Relaxed structures: TiAl(101) on Al-ended Ti2AlC(0001) (211 MAX structure)

The metal film is strained to fit the substrate, and the learned potential PET-MAD placed it. DFT then relaxed the substrate's upper half and the film's two nearest planes, with the rest of the film rigid.

The substrate's slab alone (20 Al, 20 C and 40 Ti atoms), relaxed in r2SCAN+rVV10:
80
Lattice="4.5741 -2.6409 0 7.6235 13.2043 0 0 0 31.7576" pbc="T T F"
Ti 1.524 -0.88 5.5
Ti 4.574 -0.88 5.5
Ti 3.049 1.761 5.5
Ti 6.098 1.761 5.5
Ti 4.574 4.401 5.5
Ti 7.623 4.401 5.5
Ti 6.098 7.042 5.5
Ti 9.148 7.042 5.5
Ti 7.623 9.683 5.5
Ti 10.672 9.683 5.5
C -0.001 0 6.618
C 3.049 0 6.618
C 1.524 2.641 6.618
C 4.574 2.641 6.618
C 3.049 5.281 6.618
C 6.098 5.281 6.618
C 4.574 7.922 6.618
C 7.623 7.922 6.618
C 6.098 10.563 6.618
C 9.148 10.563 6.618
Ti 3.049 -1.761 7.792
Ti 1.524 0.88 7.792
Ti 4.574 0.88 7.792
Ti 3.049 3.52 7.792
Ti 6.098 3.52 7.792
Ti 4.574 6.161 7.792
Ti 7.623 6.161 7.792
Ti 6.098 8.802 7.792
Ti 9.148 8.802 7.792
Ti 7.623 11.443 7.792
Al 1.525 -0.88 10.059
Al 4.574 -0.88 10.059
Al 3.049 1.761 10.059
Al 6.099 1.761 10.059
Al 4.574 4.401 10.059
Al 7.624 4.401 10.059
Al 6.099 7.042 10.059
Al 9.148 7.042 10.059
Al 7.624 9.683 10.059
Al 10.673 9.683 10.059
Ti 3.049 -1.76 12.334
Ti 1.525 0.88 12.334
Ti 4.574 0.88 12.334
Ti 3.049 3.521 12.334
Ti 6.099 3.521 12.334
Ti 4.574 6.162 12.334
Ti 7.624 6.162 12.334
Ti 6.099 8.803 12.334
Ti 9.148 8.803 12.334
Ti 7.624 11.444 12.334
C 0 0 13.472
C 3.049 0 13.472
C 1.524 2.641 13.472
C 4.574 2.641 13.472
C 3.049 5.282 13.472
C 6.098 5.282 13.472
C 4.574 7.923 13.472
C 7.623 7.923 13.472
C 6.098 10.564 13.472
C 9.148 10.564 13.472
Ti 1.524 -0.88 14.634
Ti 4.574 -0.88 14.634
Ti 3.049 1.761 14.634
Ti 6.098 1.761 14.634
Ti 4.574 4.402 14.634
Ti 7.623 4.402 14.634
Ti 6.098 7.043 14.634
Ti 9.148 7.042 14.634
Ti 7.623 9.683 14.634
Ti 10.672 9.683 14.634
Al 3.049 -1.76 16.864
Al 1.524 0.88 16.864
Al 4.574 0.881 16.864
Al 3.049 3.521 16.864
Al 6.098 3.521 16.864
Al 4.574 6.162 16.864
Al 7.623 6.162 16.864
Al 6.098 8.803 16.864
Al 9.148 8.803 16.864
Al 7.623 11.444 16.864

The strained film alone (24 Al and 24 Ti atoms), relaxed in r2SCAN+rVV10:
48
Lattice="4.5741 -2.6409 0 7.6235 13.2043 0 0 0 31.7576" pbc="T T F"
Al 3.304 -1.005 19.007
Al 1.017 0.315 19.007
Al 5.846 3.396 19.007
Al 3.559 4.716 19.007
Al 8.387 7.798 19.007
Al 6.1 9.118 19.007
Ti 5.713 0.525 19.165
Ti 3.426 1.845 19.165
Ti 8.254 4.926 19.165
Ti 5.967 6.246 19.165
Ti 10.795 9.328 19.165
Ti 8.508 10.648 19.165
Al 4.088 0.352 21.429
Al 1.801 1.672 21.429
Al 6.629 4.753 21.429
Al 4.342 6.073 21.429
Al 9.17 9.154 21.429
Al 6.883 10.475 21.429
Ti 6.505 1.897 21.456
Ti 4.218 3.218 21.456
Ti 9.046 6.299 21.456
Ti 6.759 7.619 21.456
Ti 11.587 10.7 21.456
Ti 9.3 12.021 21.456
Ti 4.769 -1.109 23.768
Ti 2.482 0.212 23.768
Al 4.896 1.752 23.768
Al 2.609 3.072 23.768
Ti 7.31 3.292 23.768
Ti 5.023 4.613 23.768
Al 7.437 6.153 23.768
Al 5.15 7.474 23.768
Ti 9.851 7.694 23.768
Ti 7.564 9.014 23.768
Al 9.979 10.555 23.768
Al 7.691 11.875 23.768
Al 3.177 -1.225 26.076
Al 0.89 0.095 26.076
Ti 5.592 0.315 26.076
Ti 3.304 1.636 26.076
Al 5.719 3.176 26.076
Al 3.432 4.497 26.076
Ti 8.133 4.717 26.076
Ti 5.846 6.037 26.076
Al 8.26 7.578 26.076
Al 5.973 8.898 26.076
Ti 10.674 9.118 26.076
Ti 8.387 10.439 26.076
